Relaxed structures from a DFT study of these cases:
- Al on In's site with added H near the interface of amorphous Al2O3 on amorphous In3GaZn2O8
- Al on In's site near the interface of amorphous Al2O3 on amorphous In3GaZn2O8

They can include metastable forms and reference structures, such as a clean host or a free molecule. Learned potentials proposed many of the starting structures, and made any amorphous part.

A periodic cell (Al53Ga10HIn29O158Zn20, charge +1), relaxed in r2SCAN:
271
Lattice="11 0 0 0 11 0 0 0 26.1985" pbc="T T T"
O 0.338 10.08 0.217
O 7.534 9.474 0.256
In 8.257 3.518 0.378
In 2.548 3.762 0.638
O 5.554 7.152 0.629
Zn 6.918 0.228 0.837
Zn 3.579 0.357 0.78
O 9.215 5.191 1.024
Ga 5.729 5.262 1.058
In 3.48 7.465 1.117
In 9.391 9.127 1.095
O 5.962 3.195 1.16
O 1.327 7.74 1.177
O 3.848 5.226 1.428
In 0.078 6.047 1.416
Zn 0.044 2.458 1.62
O 9.178 2.258 1.726
O 3.263 9.692 1.751
O 3.277 2.056 1.921
Zn 1.328 9.727 1.968
O 1.029 4.009 2.286
O 9.42 7.511 2.427
O 5.83 0.124 2.458
O 0.849 0.823 2.57
O 8.826 10.545 2.581
Zn 8.434 5.75 2.715
In 5.315 2.139 2.806
O 6.503 5.634 2.784
O 3.942 7.28 3.185
Zn 4.107 5.199 3.425
Ga 10.306 0.14 3.494
Ga 2.319 1.575 3.482
Zn 8.85 2.763 3.538
O 0.549 6.542 3.636
O 0.21 9.472 3.632
In 4.274 9.494 3.58
O 7.146 1.997 3.958
O 9.415 4.537 4.036
Ga 10.169 7.761 4.133
O 4.682 3.536 4.225
In 7.244 10.729 4.169
O 3.523 0.406 4.295
In 0.62 4.47 4.33
Zn 2.299 7.149 4.282
O 6.129 8.954 4.256
O 10.024 1.531 4.62
In 6.374 6.909 4.587
O 2.636 5.319 4.838
O 1.748 2.607 4.908
O 8.509 7.158 5.035
O 2.92 8.747 5.221
Zn 1.153 9.527 5.36
In 6.295 2.914 5.639
O 8.798 10.204 5.609
O 6.812 5.029 5.732
O 10.819 8.14 5.919
O 6.296 0.54 6
Zn 4.268 0.552 6.068
In 8.93 5.049 6.07
In 3.117 3.914 6.191
O 0.082 4.871 6.337
O 5.127 6.966 6.302
In 9.138 1.09 6.484
Zn 1.159 1.611 6.531
O 4.496 2.429 6.655
O 8.117 2.997 6.777
In 8.833 8.448 6.85
O 1.21 10.679 6.858
Zn 0.369 6.606 7.079
In 3.835 8.292 7.121
Zn 5.818 5.519 7.364
O 10.617 1.93 7.584
O 4.257 10.346 7.647
O 9.335 6.482 7.677
O 2.097 2.885 7.762
O 1.758 7.789 7.91
O 7.123 8.796 8.012
In 6.386 10.809 8.007
O 4.132 4.775 8.153
Ga 0.903 9.492 8.197
O 8.305 0.601 8.387
In 3.983 2.634 8.731
O 10.142 9.219 8.796
In 7.743 2.819 8.868
O 5.905 1.76 8.956
O 6.779 4.894 8.997
In 0.37 3.092 9.092
O 4.306 8.042 9.234
Zn 8.607 5.644 9.257
O 9.435 3.901 9.687
O 1.774 9.738 9.826
Zn 2.317 7.574 9.895
In 6.477 8.2 9.904
In 3.898 10.151 9.868
In 9.267 0.106 10.133
O 3.223 1.161 10.065
In 4.776 5.288 10.122
O 5.992 10.241 10.248
Ga 10.111 8.086 10.322
O 10.797 1.447 10.431
O 1.861 3.788 10.438
O 8.433 7.258 10.407
Zn 1.407 0.48 10.644
O 0.512 6.953 10.583
O 4.61 3.324 10.806
Zn 5.943 1.665 10.947
O 7.931 1.691 10.876
O 3.233 6.415 11.268
O 5.831 6.663 11.28
Ga 2.989 2.663 11.52
O 9.865 9.56 11.506
In 9.248 2.968 11.807
In 1.383 5.381 11.804
O 3.602 9.203 11.909
Zn 7.783 6.42 12.113
O 2.049 1.257 12.34
Al 4.478 7.584 12.281
O 10.882 3.986 12.388
O 7.964 4.568 12.524
O 5.221 1.235 12.689
O 5.952 8.563 12.785
Zn 5.568 10.392 12.828
O 2.917 3.924 13.029
O 9.966 1.452 13.323
Ga 9.894 8.985 13.28
O 8.612 7.642 13.419
In 2.377 9.472 13.504
Ga 0.767 1.389 13.625
H 2.353 3.525 13.736
O 0.614 8.319 13.653
O 0.919 5.642 13.944
O 3.803 7.126 13.866
Zn 4.127 5.157 14.025
O 5.674 4.019 14.096
Al 10.941 4.206 14.12
Ga 5.796 2.169 14.164
Al 7.535 4.255 14.213
O 7.624 2.455 14.432
O 1.288 10.892 14.543
In 7.053 8.464 14.572
O 1.019 2.901 14.674
O 6.434 10.473 14.655
O 9.45 9.939 14.806
O 9.421 4.515 14.936
Al 0.722 7.054 14.905
In 9.049 1.087 15.199
O 7.275 5.714 15.331
O 3.049 9.255 15.495
O 10.189 7.23 15.797
Al 3.7 7.554 15.793
O 5.217 1.592 15.868
Al 8.962 5.941 15.938
O 4.088 5.718 15.997
O 5.627 7.662 15.966
O 1.965 6.836 16.09
Al 1.853 10.441 16.224
Al 6.133 0.086 16.258
Al 9.765 8.946 16.274
O 2.96 3.48 16.364
Al 5.801 5.827 16.44
Al 1.256 2.63 16.502
O 10.389 2.071 16.601
O 8.084 8.461 16.599
Al 2.406 5.157 16.674
O 7.805 0.399 16.793
O 2.037 1.079 16.82
Al 4.519 2.87 16.941
O 0.312 9.646 16.899
O 0.609 4.312 17.002
O 5.774 4.137 17.218
Al 9.807 3.557 17.401
O 5.485 9.853 17.355
O 8.885 5.122 17.497
Al 6.556 8.286 17.485
O 3.84 7.748 17.835
O 8.074 2.848 17.851
O 6.639 6.404 17.974
Al 7.288 4.406 18.128
O 2.607 10.202 18.112
Al 7.918 1.198 18.362
O 4.215 1.982 18.418
O 2.516 5.313 18.43
Al 4.112 9.383 18.353
Al 0.832 9.594 18.641
Al 2.538 1.096 18.662
O 1.426 2.557 18.739
Al 2.715 6.96 18.944
Al 1.096 4.367 19.072
O 6.473 0.588 19.184
O 10.215 3.48 19.194
O 1.326 7.988 19.156
O 6.821 8.562 19.239
O 10.15 9.086 19.26
O 9.35 0.854 19.351
O 0.832 0.192 19.516
Al 10.903 1.831 19.52
O 0.022 5.746 19.452
Al 7.208 6.822 19.691
O 7.505 4.732 19.876
Al 10.66 7.435 19.913
Al 5.06 1.54 19.951
Al 9.427 5.036 19.983
O 8.915 6.813 20.043
O 4.523 9.361 20.139
Al 6.372 9.999 20.309
Al 9.465 10.331 20.266
O 3.342 0.86 20.366
O 3.43 6.781 20.542
O 1.834 4.298 20.878
O 5.927 6.402 20.867
O 5.886 2.843 20.951
O 7.963 10.222 21.089
O 0.453 1.889 21.249
Al 6.114 4.647 21.318
Al 4.814 7.768 21.308
Al 0.959 0.178 21.441
O 5.545 0.374 21.396
O 2.076 9.815 21.547
Al 3.784 10.486 21.487
Al 2.927 5.493 21.629
O 0.142 7.431 21.626
O 9.811 4.636 21.663
O 10.418 10.393 21.723
O 6.156 8.798 21.968
Al 1.364 3.09 22.079
O 4.347 4.58 22.203
Al 6.462 1.696 22.292
Al 1.688 8.149 22.399
Al 0.1 5.76 22.548
O 3.612 8.264 22.591
O 8.136 2.253 22.683
Al 7.544 9.568 22.675
O 7.162 4.837 22.828
O 1.881 6.296 22.799
O 2.755 2.4 22.99
Al 8.769 4.019 22.956
O 0.639 4.039 23.328
O 3.959 10.906 23.306
O 0.991 0.41 23.43
Al 10.45 10.005 23.43
Al 4.117 3.405 23.515
O 8.972 8.901 23.483
O 7.016 0.073 23.599
O 5.562 2.387 23.69
O 9.87 5.908 23.828
Al 2.624 0.854 23.881
O 0.729 8.798 23.872
O 4.986 6.422 24.086
Al 6.536 5.75 24.239
Al 4.114 7.886 24.223
Al 8.461 1.424 24.257
Al 9.238 7.386 24.444
Al 5.383 10.787 24.37
O 9.806 0.313 24.57
O 9.305 3.365 24.589
O 7.535 7.107 24.846
O 5.356 9.08 24.824
Al 0.029 3.88 24.951
O 3.98 3.392 25.299
Al 0.497 0.624 25.37
O 2.791 8.037 25.361
O 2.317 0.64 25.561
Al 5.656 2.584 25.603
O 6.568 4.593 25.581
Al 0.995 8.413 25.64
O 7.428 1.774 25.67
O 5.156 0.757 25.844
O 10.236 7.782 25.84
Al 6.524 8.199 25.834
O 0.416 2.353 25.86
O 0.989 4.966 25.971

A periodic cell (Al53Ga10HIn29O158Zn20, charge +1), relaxed in HSE06:
271
Lattice="11 0 0 0 11 0 0 0 26.1985" pbc="T T T"
O 7.533 9.466 0.239
O 0.331 10.056 0.205
In 8.256 3.523 0.384
O 5.537 7.167 0.623
In 2.577 3.747 0.661
Zn 6.95 0.228 0.828
Zn 3.601 0.346 0.785
O 9.242 5.164 1.04
Ga 5.731 5.28 1.055
In 3.471 7.464 1.109
O 1.319 7.71 1.148
In 9.383 9.103 1.058
O 5.98 3.195 1.151
O 3.859 5.218 1.432
In 0.095 6.016 1.405
Zn 0.052 2.428 1.616
O 9.18 2.266 1.722
O 3.26 9.679 1.758
O 3.285 2.043 1.941
Zn 1.323 9.713 1.952
O 1.045 3.976 2.292
O 5.849 0.159 2.437
O 9.438 7.501 2.379
O 8.822 10.531 2.535
O 0.856 0.802 2.58
Zn 8.452 5.742 2.721
In 5.337 2.15 2.794
O 6.516 5.652 2.765
O 3.899 7.265 3.171
Zn 4.065 5.167 3.435
Ga 10.291 0.108 3.462
Ga 2.325 1.551 3.499
Zn 8.84 2.727 3.537
O 0.542 6.504 3.609
O 0.198 9.45 3.61
In 4.213 9.453 3.603
O 7.134 1.984 3.995
O 9.408 4.5 4.042
Ga 10.175 7.739 4.077
In 7.212 10.719 4.137
O 4.699 3.516 4.216
O 6.096 8.955 4.198
O 3.519 0.371 4.309
In 0.612 4.442 4.322
Zn 2.288 7.102 4.302
In 6.351 6.913 4.534
O 10.035 1.495 4.603
O 1.738 2.578 4.927
O 2.615 5.262 4.855
O 8.483 7.123 4.946
O 2.834 8.743 5.212
Zn 1.081 9.524 5.378
O 8.793 10.178 5.521
In 6.272 2.926 5.65
O 6.802 5.035 5.76
O 10.765 8.103 5.876
O 6.326 0.499 6.032
Zn 4.31 0.522 6.064
In 8.919 5.009 6.053
O 4.964 6.96 6.116
In 3.074 3.876 6.239
O 0.073 4.863 6.31
In 9.14 1.024 6.426
Zn 1.076 1.629 6.561
O 4.49 2.4 6.65
In 8.792 8.386 6.727
O 8.076 2.951 6.771
O 0.997 10.691 6.868
Zn 0.321 6.595 7.074
In 3.767 8.275 7.089
Zn 5.712 5.636 7.278
O 10.489 2.078 7.559
O 9.303 6.441 7.634
O 4.251 10.295 7.633
O 2.099 2.802 7.811
O 7.102 8.717 7.824
O 1.694 7.798 7.888
In 6.412 10.712 8.003
O 4.139 4.709 8.114
Ga 0.869 9.488 8.224
O 8.387 0.442 8.371
In 4.061 2.604 8.724
In 8.017 2.51 8.822
O 10.151 9.204 8.897
O 6.037 1.799 8.975
O 6.551 5.796 9.01
In 0.378 3.066 9.121
Zn 8.541 5.638 9.23
O 4.236 7.913 9.161
O 9.339 3.891 9.687
In 6.474 7.921 9.661
O 1.837 9.751 9.786
Zn 2.28 7.6 9.912
In 3.966 10.074 9.863
O 3.375 1.14 10.091
In 4.669 5.421 10.101
O 6.042 10.004 10.077
In 9.35 10.997 10.168
O 10.868 1.362 10.334
O 1.83 3.81 10.446
Ga 10.103 8.045 10.387
O 8.46 7.217 10.45
Zn 1.529 0.489 10.63
O 0.513 6.932 10.607
O 4.618 3.413 10.758
O 8.021 1.605 10.895
Zn 5.99 1.812 10.957
O 3.181 6.425 11.29
O 5.771 6.704 11.419
Ga 3.013 2.725 11.5
O 9.901 9.517 11.578
In 1.359 5.389 11.827
In 9.198 2.968 11.887
O 3.555 9.178 11.893
Zn 7.703 6.457 12.146
O 2.066 1.337 12.311
Al 4.488 7.632 12.337
O 10.855 3.982 12.398
O 7.95 4.577 12.554
O 5.323 1.295 12.693
Zn 5.621 10.469 12.926
O 2.931 3.954 13.026
O 5.861 8.648 12.951
Ga 9.891 8.958 13.342
O 10.003 1.465 13.356
O 8.568 7.663 13.47
In 2.4 9.37 13.549
Ga 0.813 1.389 13.626
H 2.374 3.539 13.722
O 0.609 8.296 13.712
O 3.754 7.15 13.898
Zn 4.138 5.176 14.038
O 0.904 5.633 13.958
O 5.691 4.034 14.147
Al 10.943 4.189 14.134
Ga 5.836 2.193 14.215
Al 7.549 4.275 14.249
O 7.664 2.475 14.448
O 1.369 10.888 14.515
In 7.053 8.512 14.637
O 1.046 2.902 14.681
O 6.521 10.547 14.717
O 9.484 9.952 14.85
Al 0.72 7.026 14.947
O 9.434 4.526 14.957
In 9.069 1.091 15.222
O 7.291 5.709 15.38
O 3.06 9.246 15.536
O 10.191 7.233 15.836
Al 3.703 7.549 15.833
O 5.25 1.612 15.907
O 4.101 5.719 16.017
Al 8.973 5.941 15.968
O 5.638 7.659 16.001
O 1.97 6.816 16.119
Al 1.869 10.448 16.224
Al 6.177 0.117 16.323
Al 9.78 8.953 16.311
O 2.977 3.479 16.389
Al 1.269 2.636 16.513
Al 5.811 5.829 16.469
O 10.401 2.09 16.604
O 8.094 8.486 16.631
Al 2.421 5.15 16.703
O 7.849 0.428 16.837
O 2.039 1.082 16.831
O 0.336 9.654 16.909
Al 4.534 2.882 16.974
O 0.631 4.314 17.016
O 5.785 4.147 17.256
Al 9.827 3.563 17.422
O 5.506 9.857 17.373
O 8.912 5.129 17.527
Al 6.567 8.282 17.513
O 8.095 2.869 17.882
O 3.846 7.752 17.854
O 6.661 6.404 17.996
Al 7.306 4.425 18.15
O 2.626 10.216 18.127
Al 7.943 1.226 18.4
O 4.226 1.984 18.439
Al 4.124 9.389 18.36
O 2.53 5.314 18.454
Al 0.856 9.605 18.65
Al 2.552 1.1 18.675
O 1.444 2.56 18.754
Al 2.721 6.963 18.96
Al 1.107 4.369 19.087
O 6.487 0.605 19.189
O 10.245 3.489 19.207
O 1.34 7.999 19.168
O 6.819 8.554 19.261
O 10.169 9.097 19.258
O 9.375 0.872 19.375
O 0.847 0.197 19.529
Al 10.929 1.839 19.539
O 0.04 5.757 19.453
Al 7.221 6.818 19.715
O 7.52 4.751 19.895
Al 10.674 7.444 19.915
Al 5.074 1.547 19.971
Al 9.445 5.049 19.978
O 8.932 6.822 20.042
O 4.532 9.371 20.144
Al 6.379 10.006 20.316
Al 9.487 10.339 20.268
O 3.355 0.868 20.379
O 3.443 6.783 20.553
O 1.842 4.307 20.897
O 5.938 6.407 20.89
O 5.901 2.853 20.968
O 7.979 10.225 21.078
O 0.479 1.891 21.263
Al 6.128 4.651 21.341
Al 4.826 7.777 21.312
O 5.563 0.387 21.398
Al 0.977 0.18 21.453
Al 3.797 10.495 21.488
O 9.836 4.638 21.648
Al 2.937 5.501 21.644
O 0.151 7.435 21.627
O 2.091 9.819 21.553
O 10.434 10.398 21.725
O 6.162 8.818 21.964
Al 1.373 3.1 22.094
O 4.353 4.583 22.223
Al 6.49 1.707 22.31
Al 1.695 8.154 22.397
Al 0.101 5.762 22.534
O 3.617 8.263 22.592
O 8.151 2.298 22.7
Al 7.548 9.593 22.667
O 7.17 4.857 22.847
O 1.877 6.301 22.802
O 2.755 2.413 23.017
Al 8.808 4.098 22.989
O 0.631 4.044 23.337
O 3.971 10.919 23.297
O 1.008 0.409 23.433
Al 10.449 10.002 23.425
Al 4.128 3.405 23.531
O 8.969 8.908 23.467
O 7.02 0.091 23.579
O 5.569 2.391 23.699
O 9.803 5.895 23.769
Al 2.638 0.855 23.886
O 0.731 8.801 23.862
O 4.985 6.435 24.099
Al 6.531 5.763 24.25
Al 4.115 7.897 24.224
Al 8.511 1.485 24.26
Al 9.223 7.386 24.413
Al 5.397 10.801 24.354
O 9.818 0.319 24.555
O 9.331 3.362 24.608
O 7.527 7.123 24.84
O 5.353 9.096 24.814
Al 0.065 3.821 24.966
O 3.994 3.384 25.313
Al 0.516 0.59 25.357
O 2.79 8.037 25.359
O 2.333 0.605 25.559
Al 5.667 2.568 25.605
O 6.586 4.626 25.603
Al 0.991 8.4 25.625
O 7.445 1.787 25.659
O 5.171 0.755 25.837
O 10.234 7.771 25.796
Al 6.509 8.206 25.822
O 0.432 2.305 25.861
O 1.006 4.913 25.984

A periodic cell (Al53Ga10HIn29O158Zn20, net moment 1 μB), relaxed in HSE06:
271
Lattice="11 0 0 0 11 0 0 0 26.1985" pbc="T T T"
O 7.539 9.465 0.247
O 0.331 10.059 0.208
In 8.253 3.52 0.387
O 5.54 7.181 0.617
In 2.586 3.758 0.66
Zn 6.923 0.219 0.816
Zn 3.589 0.346 0.772
O 9.241 5.168 1.036
O 5.988 3.191 1.138
Ga 5.745 5.298 1.052
In 3.472 7.471 1.103
O 1.317 7.708 1.142
In 9.383 9.095 1.085
O 3.872 5.226 1.421
In 0.1 6.008 1.414
Zn 0.062 2.42 1.613
O 9.189 2.267 1.715
O 3.266 9.681 1.755
O 3.294 2.04 1.923
Zn 1.329 9.715 1.958
O 1.05 3.982 2.279
O 5.857 0.133 2.445
O 9.457 7.494 2.408
O 0.866 0.803 2.584
O 8.852 10.508 2.582
Zn 8.465 5.732 2.731
In 5.358 2.134 2.78
O 6.526 5.671 2.765
O 3.918 7.275 3.158
Zn 4.13 5.182 3.43
Ga 10.321 0.1 3.505
Ga 2.346 1.553 3.491
Zn 8.876 2.722 3.545
O 0.567 6.505 3.612
O 0.24 9.448 3.637
In 4.258 9.46 3.59
O 7.162 1.976 3.96
O 9.437 4.505 4.041
Ga 10.2 7.736 4.115
O 4.737 3.513 4.181
O 6.127 8.949 4.224
In 7.253 10.718 4.174
O 3.528 0.366 4.304
In 0.646 4.443 4.322
Zn 2.311 7.106 4.29
O 10.031 1.488 4.623
In 6.421 6.914 4.596
O 2.666 5.275 4.841
O 1.769 2.59 4.904
O 8.533 7.153 5.004
O 2.914 8.713 5.222
Zn 1.161 9.505 5.396
In 6.306 2.914 5.622
O 8.808 10.2 5.612
O 6.849 5.022 5.715
O 10.826 8.11 5.897
O 6.34 0.535 6.008
Zn 4.322 0.552 6.064
In 8.957 5.001 6.072
In 3.094 3.915 6.254
O 0.11 4.883 6.299
O 5.128 6.933 6.255
In 9.15 1.079 6.502
Zn 1.158 1.607 6.55
O 4.514 2.444 6.638
O 8.1 2.975 6.775
In 8.87 8.426 6.831
O 1.138 10.672 6.884
Zn 0.367 6.599 7.09
In 3.859 8.265 7.099
Zn 5.831 5.499 7.348
O 10.592 2.077 7.503
O 4.318 10.295 7.592
O 9.336 6.44 7.653
O 2.119 2.842 7.782
O 1.763 7.782 7.9
O 7.155 8.764 7.946
In 6.437 10.786 8.007
O 4.131 4.759 8.132
Ga 0.909 9.48 8.237
O 8.353 0.582 8.413
In 4.007 2.583 8.734
O 10.156 9.164 8.8
In 7.757 2.816 8.871
O 5.948 1.745 8.957
O 6.781 4.883 8.971
In 0.359 3.069 9.115
O 4.354 8.002 9.161
Zn 8.607 5.622 9.258
O 9.419 3.875 9.716
In 6.5 8.141 9.815
O 1.814 9.684 9.842
In 3.958 10.081 9.83
Zn 2.26 7.594 9.898
O 3.321 1.044 9.954
In 4.688 5.318 10.104
In 9.274 0.13 10.198
O 6.059 10.162 10.187
O 10.887 1.355 10.33
Ga 10.087 8.083 10.348
O 1.795 3.892 10.385
O 8.428 7.227 10.414
Zn 1.556 0.511 10.627
O 0.481 6.961 10.642
O 4.562 3.332 10.746
Zn 5.921 1.664 10.94
O 7.956 1.71 10.898
O 3.229 6.535 11.241
O 5.821 6.666 11.205
O 9.816 9.549 11.525
Ga 2.923 2.923 11.598
In 9.21 2.997 11.88
In 1.371 5.432 11.884
O 3.723 9.306 11.938
Zn 7.741 6.459 12.157
O 2.102 1.419 12.275
Al 4.467 7.575 12.303
O 10.856 3.982 12.429
O 7.942 4.593 12.605
O 5.333 1.18 12.689
O 5.979 8.449 12.843
Zn 5.505 10.295 12.803
O 2.835 4.219 12.882
H 5.403 5.652 13.078
O 10.039 1.412 13.309
Ga 9.896 9.001 13.308
O 8.621 7.659 13.468
Ga 0.866 1.438 13.602
In 2.462 9.323 13.582
O 0.595 8.353 13.734
O 3.597 7.402 13.881
O 0.799 5.689 13.997
Zn 4.04 4.923 14.084
Ga 5.884 2.039 14.194
O 5.701 3.895 14.235
Al 10.958 4.187 14.16
Al 7.55 4.216 14.285
O 7.699 2.411 14.429
O 1.417 10.909 14.475
In 7.058 8.475 14.609
O 6.379 10.453 14.671
O 0.935 2.862 14.762
O 9.452 9.956 14.837
O 9.43 4.468 15.029
Al 0.687 7.077 14.97
In 9.146 1.095 15.208
O 7.284 5.683 15.382
O 3.054 9.292 15.627
Al 3.668 7.576 15.794
O 5.253 1.568 15.911
O 4.069 5.726 15.907
O 10.161 7.245 15.875
Al 8.967 5.926 15.979
O 5.613 7.646 15.976
O 1.946 6.836 16.137
Al 1.839 10.477 16.197
Al 6.157 0.059 16.286
Al 9.742 8.967 16.307
O 2.966 3.483 16.387
Al 5.777 5.826 16.43
Al 1.247 2.63 16.534
O 8.055 8.496 16.62
O 10.381 2.044 16.7
Al 2.395 5.154 16.677
O 7.83 0.411 16.785
O 2.034 1.084 16.846
Al 4.523 2.858 16.945
O 0.306 9.68 16.895
O 0.612 4.312 17.042
O 5.738 4.159 17.244
Al 9.791 3.564 17.409
O 5.493 9.839 17.382
Al 6.531 8.268 17.5
O 8.89 5.14 17.556
O 8.048 2.876 17.853
O 3.847 7.735 17.854
O 6.628 6.397 17.98
Al 7.265 4.435 18.136
O 2.603 10.226 18.175
Al 7.92 1.218 18.347
Al 4.094 9.381 18.342
O 4.214 1.985 18.432
O 2.523 5.313 18.433
Al 0.84 9.611 18.635
Al 2.544 1.102 18.675
O 1.428 2.558 18.759
Al 2.702 6.96 18.944
Al 1.089 4.371 19.057
O 1.319 7.997 19.149
O 6.476 0.602 19.172
O 10.211 3.489 19.199
O 10.149 9.096 19.244
O 6.801 8.543 19.252
O 9.338 0.874 19.355
O 0.802 0.195 19.53
Al 10.896 1.84 19.514
O 0.029 5.757 19.452
Al 7.201 6.813 19.701
O 7.488 4.753 19.886
Al 10.656 7.445 19.899
Al 5.067 1.548 19.956
Al 9.426 5.048 19.953
O 8.913 6.82 20.028
O 4.518 9.372 20.136
Al 9.473 10.346 20.249
Al 6.366 10.006 20.29
O 3.338 0.883 20.384
O 3.419 6.788 20.544
O 1.829 4.309 20.885
O 5.918 6.409 20.883
O 5.886 2.853 20.964
O 7.965 10.216 21.061
O 0.452 1.895 21.251
Al 6.115 4.654 21.33
Al 4.807 7.784 21.295
Al 0.953 0.184 21.433
O 5.553 0.387 21.383
O 2.075 9.826 21.549
Al 3.783 10.5 21.472
O 9.812 4.648 21.635
Al 2.921 5.502 21.633
O 0.135 7.443 21.615
O 10.411 10.402 21.717
O 6.145 8.816 21.961
Al 1.355 3.101 22.076
O 4.337 4.587 22.219
Al 6.481 1.704 22.297
Al 1.68 8.155 22.387
Al 0.083 5.766 22.516
O 3.602 8.261 22.585
Al 7.536 9.592 22.649
O 8.141 2.301 22.693
O 7.156 4.859 22.841
O 1.858 6.302 22.791
O 2.736 2.416 23.01
Al 8.796 4.101 22.979
O 0.613 4.043 23.323
O 3.96 10.921 23.285
O 0.989 0.408 23.425
Al 10.437 10.007 23.416
Al 4.116 3.402 23.519
O 8.957 8.914 23.46
O 7.01 0.093 23.563
O 5.558 2.385 23.69
O 9.795 5.905 23.762
Al 2.62 0.853 23.869
O 0.717 8.801 23.858
O 4.976 6.44 24.102
Al 6.523 5.769 24.243
Al 4.108 7.905 24.216
Al 8.508 1.493 24.253
Al 5.388 10.807 24.338
Al 9.218 7.396 24.409
O 9.807 0.32 24.552
O 9.322 3.366 24.6
O 7.521 7.131 24.83
O 5.35 9.104 24.807
Al 0.061 3.821 24.957
O 3.992 3.385 25.303
Al 0.506 0.589 25.351
O 2.785 8.048 25.354
O 2.325 0.603 25.544
O 7.439 1.788 25.65
Al 5.664 2.571 25.596
O 6.588 4.637 25.6
Al 0.982 8.405 25.624
O 5.168 0.753 25.829
O 10.222 7.781 25.798
Al 6.51 8.216 25.814
O 0.424 2.303 25.852
O 1.006 4.911 25.975
